Relaxed structures from a DFT study of gaseous SiEt2Cl2; name: dichlorodiethylsilane

They can include metastable forms and fragments. An ion may have rearranged or come apart. Learned potentials proposed many of the starting structures.

The neutral form of SiEt2Cl2 (4 C, 2 Cl, 10 H and 1 Si atoms, singlet), relaxed in ωB97X-D3(BJ):
17
pbc="F F F"
Si 0.165 -0.229 -0.247
C -1.416 -2.311 0.894
C -1.099 -0.814 0.977
H -2.17 -2.604 1.641
H -1.805 -2.579 -0.1
H -0.514 -2.917 1.071
H -2.01 -0.211 0.815
H -0.724 -0.547 1.981
C 1.586 2.074 -1.152
C 0.543 1.584 -0.142
H 1.773 3.154 -1.045
H 1.255 1.89 -2.185
H 2.546 1.552 -1.015
H -0.412 2.122 -0.273
H 0.873 1.786 0.892
Cl -0.498 -0.66 -2.147
Cl 1.907 -1.29 0.034

The cation of SiEt2Cl2 (4 C, 2 Cl, 10 H and 1 Si atoms, charge +1, doublet), relaxed in ωB97X-D3(BJ):
17
pbc="F F F"
Si 0.143 1.105 0.097
C 1.919 -0.889 1.119
C 1.801 0.303 0.168
H 1.577 -0.639 2.134
H 2.971 -1.202 1.192
H 1.348 -1.76 0.762
H 2.448 1.143 0.492
H 2.104 0.062 -0.864
C -2.48 -0.018 -0.843
C -1.081 -0.476 -0.68
H -2.599 0.768 -1.601
H -3.031 -0.91 -1.223
H -2.962 0.267 0.103
H -0.853 -1.16 0.154
H -0.482 -0.644 -1.588
Cl -0.091 2.544 -1.263
Cl -0.734 1.505 1.842

The anion of SiEt2Cl2 (4 C, 2 Cl, 10 H and 1 Si atoms, charge -1, doublet), relaxed in ωB97X-D3(BJ):
17
pbc="F F F"
Si 0.382 -0.37 -0.248
C -0.997 -2.319 1.351
C -0.965 -0.828 1.006
H -1.787 -2.565 2.085
H -1.178 -2.923 0.446
H -0.031 -2.639 1.777
H -1.932 -0.513 0.578
H -0.786 -0.227 1.914
C 1.309 2.015 -1.557
C 0.275 1.499 -0.553
H 1.23 3.106 -1.72
H 1.182 1.519 -2.533
H 2.332 1.801 -1.205
H -0.747 1.715 -0.909
H 0.405 1.999 0.423
Cl -0.82 -0.998 -2.139
Cl 2.128 -0.272 1.285
